Relaxed structures: P63/mmc Ti2GaN(0001) on Fm-3m Ag(111)

12 cells of Ti2GaN(0001) on 13 of Ag(111), with [01-10] along [3-41]; the film is strained by +0.4% and +0.4% in the plane and −0.1% along its normal. The learned potential PET-MAD placed the film on the substrate, for up to three pairs of terminations. DFT then relaxed up to 6 Å on each side of the interface, with the rest of the substrate held and the rest of the film rigid, and the same atoms of each slab alone.

The interface (65 Ag, 24 Ga, 24 N and 48 Ti atoms), relaxed in r2SCAN+rVV10:
161
Lattice="-2.8869 10.0004 0 -7.2172 -7.5003 0 0 0 35.84" pbc="T T F"
Ag -7.216 -5.835 6.506
Ag -5.772 -3.334 6.506
Ag -7.216 -0.834 6.506
Ag -4.329 -0.834 6.506
Ag -1.442 -0.834 6.506
Ag -8.659 1.666 6.506
Ag -5.772 1.666 6.506
Ag -2.886 1.666 6.506
Ag -7.216 4.166 6.506
Ag -4.329 4.166 6.506
Ag -1.442 4.166 6.506
Ag -5.772 6.666 6.506
Ag -2.886 6.666 6.506
Ag -5.773 -5.004 8.865
Ag -7.216 -2.504 8.865
Ag -4.329 -2.504 8.865
Ag -8.659 -0.004 8.865
Ag -5.773 -0.004 8.865
Ag -2.886 -0.004 8.865
Ag -7.216 2.496 8.865
Ag -4.329 2.496 8.865
Ag -1.442 2.496 8.865
Ag -5.773 4.996 8.865
Ag -2.886 4.996 8.865
Ag -4.329 7.497 8.865
Ag -2.886 9.997 8.865
Ag -7.217 -4.167 11.215
Ag -4.33 -4.167 11.215
Ag -8.661 -1.667 11.215
Ag -5.774 -1.667 11.215
Ag -2.887 -1.667 11.215
Ag -7.217 0.833 11.215
Ag -4.33 0.833 11.215
Ag -1.443 0.833 11.215
Ag -8.661 3.334 11.215
Ag -5.774 3.334 11.215
Ag -2.887 3.334 11.215
Ag -4.33 5.834 11.215
Ag -2.887 8.334 11.215
Ag -5.782 -3.343 13.506
Ag -7.195 -0.763 13.525
Ag -5.717 6.625 13.539
Ag -7.271 -5.856 13.552
Ag -4.305 -0.86 13.551
Ag -1.431 -0.867 13.58
Ag -2.903 1.64 13.61
Ag -8.669 1.699 13.583
Ag -5.769 1.706 13.597
Ag -7.236 4.174 13.576
Ag -4.294 4.163 13.608
Ag -1.433 4.18 13.568
Ag -2.841 6.679 13.584
Ag -4.3 -2.724 15.827
Ag -7.129 -2.285 15.834
Ag -6.011 -4.962 15.884
Ag -5.579 0.039 15.915
Ag -2.836 -0.169 15.973
Ag -0.081 0.012 16.004
Ag -8.564 0.133 15.984
Ag -4.292 2.504 16.018
Ag -7.264 2.553 15.985
Ag -1.545 2.602 15.96
Ag -5.815 4.867 15.962
Ag -2.804 5.084 15.98
Ag -4.301 7.373 15.982
Ti -5.073 -5.016 18.349
Ti -7.312 -2.99 18.348
Ti -4.409 -2.033 18.349
Ti -2.266 6.641 18.349
Ti -1.514 -1.232 18.351
Ti -6.635 -0.008 18.357
Ti -3.712 0.845 18.355
Ti -0.775 1.618 18.358
Ti -8.736 2.057 18.357
Ti -5.849 2.918 18.366
Ti -2.974 3.709 18.361
Ti -5.098 5.859 18.354
N -5.605 -3.34 19.445
N -6.315 -6.26 19.469
N -2.733 -2.491 19.468
N -7.793 -1.288 19.464
N -4.915 -0.411 19.482
N -2.014 0.415 19.484
N -7.06 1.653 19.489
N -4.179 2.49 19.515
N -1.288 3.301 19.488
N -6.317 4.582 19.493
N -3.452 5.394 19.494
N -2.731 8.318 19.476
Ti -6.805 -4.598 20.624
Ti -3.934 -3.75 20.621
Ti -6.104 -1.688 20.62
Ti -3.214 -0.838 20.628
Ti -0.315 -0.013 20.633
Ti -8.269 0.392 20.632
Ti -5.384 1.231 20.632
Ti -2.482 2.067 20.633
Ti -7.539 3.319 20.631
Ti -4.656 4.162 20.634
Ti -1.767 4.983 20.627
Ti -3.938 7.081 20.63
Ga -5.137 -5.01 22.782
Ga -7.303 -2.926 22.782
Ga -4.416 -2.093 22.782
Ga -1.529 -1.26 22.782
Ga -6.581 -0.009 22.782
Ga -3.694 0.824 22.782
Ga -0.807 1.657 22.782
Ga -8.746 2.074 22.782
Ga -5.859 2.907 22.782
Ga -2.972 3.741 22.782
Ga -5.137 5.824 22.782
Ga -2.251 6.657 22.782
Ti -6.827 -4.595 24.914
Ti -3.94 -3.762 24.914
Ti -6.105 -1.678 24.914
Ti -3.219 -0.845 24.914
Ti -0.332 -0.011 24.914
Ti -8.271 0.405 24.914
Ti -5.384 1.239 24.914
Ti -2.497 2.072 24.914
Ti -7.549 3.322 24.914
Ti -4.662 4.155 24.914
Ti -1.775 4.989 24.914
Ti -3.94 7.072 24.914
N -6.345 -6.262 26.065
N -5.623 -3.345 26.065
N -2.736 -2.512 26.065
N -7.788 -1.262 26.065
N -4.902 -0.429 26.065
N -2.015 0.405 26.065
N -7.067 1.655 26.065
N -4.18 2.488 26.065
N -1.293 3.321 26.065
N -6.345 4.572 26.065
N -3.458 5.405 26.065
N -2.736 8.322 26.065
Ti -5.141 -5.014 27.214
Ti -7.306 -2.931 27.214
Ti -4.419 -2.097 27.214
Ti -1.532 -1.264 27.214
Ti -6.584 -0.014 27.214
Ti -3.697 0.82 27.214
Ti -0.81 1.653 27.214
Ti -8.749 2.07 27.214
Ti -5.862 2.903 27.214
Ti -2.975 3.736 27.214
Ti -5.141 5.82 27.214
Ti -2.254 6.653 27.214
Ga -6.821 -4.602 29.367
Ga -3.934 -3.768 29.367
Ga -6.099 -1.685 29.367
Ga -3.213 -0.852 29.367
Ga -0.326 -0.018 29.367
Ga -8.265 0.398 29.367
Ga -5.378 1.232 29.367
Ga -2.491 2.065 29.367
Ga -7.543 3.315 29.367
Ga -4.656 4.149 29.367
Ga -1.769 4.982 29.367
Ga -3.934 7.065 29.367

The strained slab of P63/mmc Ti2GaN(0001) alone (24 Ga, 24 N and 48 Ti atoms), relaxed in r2SCAN+rVV10:
96
Lattice="-2.8869 10.0004 0 -7.2172 -7.5003 0 0 0 24" pbc="T T F"
Ti -5.125 -5.009 6.496
Ti -7.29 -2.926 6.496
Ti -4.403 -2.092 6.496
Ti -1.516 -1.259 6.496
Ti -6.568 -0.009 6.496
Ti -3.681 0.825 6.496
Ti -0.795 1.658 6.496
Ti -8.733 2.075 6.496
Ti -5.846 2.908 6.496
Ti -2.959 3.741 6.496
Ti -5.125 5.825 6.496
Ti -2.238 6.658 6.496
N -6.326 -6.26 7.613
N -5.604 -3.343 7.614
N -2.717 -2.509 7.613
N -7.769 -1.259 7.613
N -4.882 -0.426 7.614
N -1.995 0.407 7.613
N -7.047 1.657 7.613
N -4.161 2.491 7.613
N -1.273 3.324 7.613
N -6.325 4.574 7.614
N -3.439 5.407 7.613
N -2.717 8.324 7.613
Ti -6.807 -4.593 8.755
Ti -3.92 -3.759 8.755
Ti -6.085 -1.676 8.755
Ti -3.198 -0.843 8.755
Ti -0.311 -0.009 8.755
Ti -8.25 0.408 8.755
Ti -5.363 1.241 8.756
Ti -2.477 2.074 8.756
Ti -7.529 3.324 8.755
Ti -4.642 4.158 8.755
Ti -1.755 4.991 8.755
Ti -3.92 7.074 8.755
Ga -5.123 -5.006 10.913
Ga -7.289 -2.923 10.913
Ga -4.402 -2.09 10.913
Ga -1.515 -1.256 10.913
Ga -6.567 -0.006 10.913
Ga -3.68 0.827 10.913
Ga -0.793 1.661 10.913
Ga -8.732 2.077 10.913
Ga -5.845 2.911 10.913
Ga -2.958 3.744 10.913
Ga -5.123 5.828 10.913
Ga -2.237 6.661 10.913
Ti -6.813 -4.592 13.045
Ti -3.926 -3.758 13.045
Ti -6.091 -1.675 13.045
Ti -3.205 -0.841 13.045
Ti -0.318 -0.008 13.045
Ti -8.257 0.409 13.045
Ti -5.37 1.242 13.045
Ti -2.483 2.075 13.045
Ti -7.535 3.325 13.045
Ti -4.648 4.159 13.045
Ti -1.761 4.992 13.045
Ti -3.926 7.076 13.045
N -6.331 -6.259 14.196
N -5.609 -3.342 14.196
N -2.722 -2.509 14.196
N -7.774 -1.259 14.196
N -4.888 -0.425 14.196
N -2.001 0.408 14.196
N -7.053 1.658 14.196
N -4.166 2.492 14.196
N -1.279 3.325 14.196
N -6.331 4.575 14.196
N -3.444 5.408 14.196
N -2.722 8.325 14.196
Ti -5.127 -5.011 15.345
Ti -7.292 -2.927 15.345
Ti -4.405 -2.094 15.345
Ti -1.518 -1.26 15.345
Ti -6.57 -0.01 15.345
Ti -3.683 0.823 15.345
Ti -0.796 1.656 15.345
Ti -8.735 2.073 15.345
Ti -5.848 2.906 15.345
Ti -2.962 3.74 15.345
Ti -5.127 5.823 15.345
Ti -2.24 6.657 15.345
Ga -6.807 -4.598 17.498
Ga -3.921 -3.765 17.498
Ga -6.086 -1.682 17.498
Ga -3.199 -0.848 17.498
Ga -0.312 -0.015 17.498
Ga -8.251 0.402 17.498
Ga -5.364 1.235 17.498
Ga -2.477 2.069 17.498
Ga -7.529 3.319 17.498
Ga -4.642 4.152 17.498
Ga -1.755 4.985 17.498
Ga -3.92 7.069 17.498

The interface (65 Ag, 24 Ga, 24 N and 48 Ti atoms), relaxed in r2SCAN+rVV10:
161
Lattice="-2.8869 10.0004 0 -7.2172 -7.5003 0 0 0 35.84" pbc="T T F"
Ag -7.216 -5.835 6.571
Ag -5.772 -3.334 6.571
Ag -7.216 -0.834 6.571
Ag -4.329 -0.834 6.571
Ag -1.442 -0.834 6.571
Ag -8.659 1.666 6.571
Ag -5.772 1.666 6.571
Ag -2.886 1.666 6.571
Ag -7.216 4.166 6.571
Ag -4.329 4.166 6.571
Ag -1.442 4.166 6.571
Ag -5.772 6.666 6.571
Ag -2.886 6.666 6.571
Ag -5.773 -5.004 8.93
Ag -7.216 -2.504 8.93
Ag -4.329 -2.504 8.93
Ag -8.659 -0.004 8.93
Ag -5.773 -0.004 8.93
Ag -2.886 -0.004 8.93
Ag -7.216 2.496 8.93
Ag -4.329 2.496 8.93
Ag -1.442 2.496 8.93
Ag -5.773 4.996 8.93
Ag -2.886 4.996 8.93
Ag -4.329 7.497 8.93
Ag -2.886 9.997 8.93
Ag -7.217 -4.167 11.28
Ag -4.33 -4.167 11.28
Ag -8.661 -1.667 11.28
Ag -5.774 -1.667 11.28
Ag -2.887 -1.667 11.28
Ag -7.217 0.833 11.28
Ag -4.33 0.833 11.28
Ag -1.443 0.833 11.28
Ag -8.661 3.334 11.28
Ag -5.774 3.334 11.28
Ag -2.887 3.334 11.28
Ag -4.33 5.834 11.28
Ag -2.887 8.334 11.28
Ag -5.745 -3.323 13.623
Ag -4.316 -0.781 13.626
Ag -1.443 -0.835 13.616
Ag -7.256 4.143 13.612
Ag -4.341 4.172 13.605
Ag -1.404 4.158 13.642
Ag -2.842 6.639 13.606
Ag -5.765 6.677 13.57
Ag -7.23 -5.85 13.651
Ag -7.179 -0.825 13.667
Ag -8.662 1.631 13.662
Ag -5.79 1.683 13.661
Ag -2.89 1.704 13.657
Ag -4.211 -2.363 15.931
Ag -5.912 5.044 15.88
Ag -4.247 7.381 15.892
Ag -5.831 -4.912 15.995
Ag -7.12 -2.464 16.012
Ag -2.816 0.054 16.003
Ag -4.468 2.573 16.021
Ag -2.905 4.898 15.954
Ag -2.904 9.939 15.995
Ag -8.625 -0.111 16.089
Ag -5.735 0.082 16.097
Ag -7.352 2.515 16.071
Ag -1.459 2.502 16.068
Ga -1.163 0.73 18.249
Ga -7.499 -3.868 18.258
Ga -4.685 -3.148 18.308
Ga -6.927 -0.951 18.265
Ga -4.069 -0.172 18.275
Ga -9.038 1.327 18.265
Ga -5.998 1.962 18.268
Ga -3.138 2.965 18.251
Ga -8.117 4.024 18.286
Ga -5.278 4.939 18.338
Ga -2.557 5.98 18.278
Ga -4.788 7.892 18.323
Ti -7.071 -5.498 20.414
Ti -6.367 -2.577 20.42
Ti -3.489 -1.749 20.445
Ti -8.529 -0.461 20.423
Ti -5.643 0.328 20.42
Ti -2.757 1.174 20.414
Ti -7.777 2.428 20.427
Ti -4.895 3.251 20.429
Ti -2.023 4.116 20.415
Ti -7.067 5.331 20.449
Ti -4.194 6.199 20.449
Ti -3.474 9.109 20.428
N -1.542 2.432 21.549
N -5.873 -4.243 21.572
N -8.04 -2.143 21.569
N -5.162 -1.328 21.584
N -2.273 -0.489 21.571
N -7.313 0.763 21.582
N -4.431 1.586 21.573
N -9.473 2.845 21.571
N -6.582 3.673 21.587
N -3.703 4.517 21.575
N -5.875 6.594 21.596
N -2.987 7.441 21.585
Ti -7.558 -3.827 22.724
Ti -4.673 -2.995 22.736
Ti -6.836 -0.909 22.726
Ti -3.945 -0.07 22.729
Ti -1.062 0.769 22.725
Ti -8.999 1.184 22.728
Ti -6.103 2.01 22.728
Ti -3.214 2.845 22.726
Ti -8.277 4.093 22.732
Ti -5.38 4.925 22.738
Ti -2.499 5.763 22.73
Ti -4.669 7.852 22.739
Ga -7.074 -5.489 24.875
Ga -6.352 -2.572 24.875
Ga -3.465 -1.739 24.875
Ga -8.517 -0.489 24.875
Ga -5.63 0.344 24.875
Ga -2.743 1.178 24.875
Ga -7.795 2.428 24.875
Ga -4.908 3.261 24.875
Ga -2.022 4.095 24.875
Ga -7.074 5.345 24.875
Ga -4.187 6.178 24.875
Ga -3.465 9.095 24.875
Ti -7.556 -3.821 27.008
Ti -4.669 -2.988 27.008
Ti -6.834 -0.904 27.008
Ti -3.947 -0.071 27.008
Ti -1.06 0.763 27.008
Ti -8.999 1.179 27.008
Ti -6.112 2.013 27.008
Ti -3.225 2.846 27.008
Ti -8.277 4.096 27.008
Ti -5.391 4.929 27.008
Ti -2.504 5.763 27.008
Ti -4.669 7.846 27.008
N -5.873 -4.236 28.146
N -8.038 -2.153 28.146
N -5.152 -1.32 28.146
N -2.265 -0.486 28.146
N -7.317 0.764 28.146
N -4.43 1.597 28.146
N -1.543 2.431 28.146
N -9.482 2.847 28.146
N -6.595 3.681 28.146
N -3.708 4.514 28.146
N -5.873 6.598 28.146
N -2.986 7.431 28.146
Ti -7.077 -5.49 29.282
Ti -6.355 -2.573 29.282
Ti -3.468 -1.74 29.282
Ti -8.52 -0.49 29.282
Ti -5.633 0.344 29.282
Ti -2.746 1.177 29.282
Ti -7.798 2.427 29.282
Ti -4.911 3.261 29.282
Ti -2.025 4.094 29.282
Ti -7.077 5.344 29.282
Ti -4.19 6.177 29.282
Ti -3.468 9.094 29.282

The strained slab of P63/mmc Ti2GaN(0001) alone (24 Ga, 24 N and 48 Ti atoms), relaxed in r2SCAN+rVV10:
96
Lattice="-2.8869 10.0004 0 -7.2172 -7.5003 0 0 0 24" pbc="T T F"
Ga -7.58 -3.821 6.483
Ga -4.688 -3.006 6.483
Ga -6.799 -0.898 6.483
Ga -3.916 -0.068 6.483
Ga -1.027 0.767 6.483
Ga -9.02 1.162 6.484
Ga -6.137 2.012 6.483
Ga -3.248 2.828 6.483
Ga -8.251 4.098 6.483
Ga -5.36 4.939 6.484
Ga -2.474 5.767 6.483
Ga -4.692 7.842 6.483
Ti -7.072 -5.487 8.63
Ti -6.355 -2.573 8.632
Ti -3.469 -1.74 8.631
Ti -8.515 -0.488 8.632
Ti -5.628 0.347 8.631
Ti -2.742 1.179 8.632
Ti -7.8 2.427 8.632
Ti -4.912 3.261 8.631
Ti -2.026 4.094 8.631
Ti -7.072 5.345 8.633
Ti -4.185 6.18 8.631
Ti -3.468 9.094 8.632
N -5.869 -4.239 9.806
N -8.035 -2.157 9.806
N -5.148 -1.323 9.806
N -2.261 -0.49 9.806
N -7.312 0.761 9.806
N -4.425 1.594 9.806
N -1.538 2.428 9.806
N -9.479 2.844 9.806
N -6.592 3.677 9.806
N -3.705 4.511 9.806
N -5.868 6.594 9.806
N -2.981 7.428 9.806
Ti -7.547 -3.825 10.949
Ti -4.66 -2.991 10.949
Ti -6.824 -0.908 10.949
Ti -3.938 -0.075 10.949
Ti -1.051 0.759 10.949
Ti -8.99 1.175 10.949
Ti -6.103 2.009 10.949
Ti -3.216 2.842 10.949
Ti -8.268 4.092 10.949
Ti -5.381 4.926 10.949
Ti -2.494 5.759 10.949
Ti -4.66 7.842 10.949
Ga -7.071 -5.492 13.09
Ga -6.349 -2.575 13.09
Ga -3.462 -1.742 13.09
Ga -8.514 -0.491 13.09
Ga -5.628 0.342 13.09
Ga -2.741 1.175 13.09
Ga -7.793 2.425 13.09
Ga -4.906 3.259 13.09
Ga -2.019 4.092 13.09
Ga -7.071 5.342 13.09
Ga -4.184 6.175 13.09
Ga -3.462 9.092 13.09
Ti -7.553 -3.824 15.223
Ti -4.666 -2.99 15.223
Ti -6.831 -0.907 15.223
Ti -3.945 -0.074 15.223
Ti -1.058 0.76 15.223
Ti -8.996 1.177 15.223
Ti -6.11 2.01 15.223
Ti -3.223 2.843 15.223
Ti -8.275 4.093 15.223
Ti -5.388 4.927 15.223
Ti -2.501 5.76 15.223
Ti -4.666 7.844 15.223
N -5.871 -4.239 16.362
N -8.036 -2.155 16.362
N -5.149 -1.322 16.362
N -2.262 -0.489 16.362
N -7.314 0.761 16.362
N -4.427 1.595 16.362
N -1.54 2.428 16.362
N -9.479 2.845 16.362
N -6.592 3.678 16.362
N -3.705 4.512 16.362
N -5.871 6.595 16.362
N -2.984 7.428 16.362
Ti -7.074 -5.492 17.497
Ti -6.352 -2.576 17.497
Ti -3.466 -1.742 17.497
Ti -8.517 -0.492 17.497
Ti -5.631 0.341 17.497
Ti -2.744 1.175 17.497
Ti -7.796 2.425 17.497
Ti -4.909 3.258 17.497
Ti -2.022 4.091 17.497
Ti -7.074 5.341 17.497
Ti -4.187 6.175 17.497
Ti -3.466 9.092 17.497
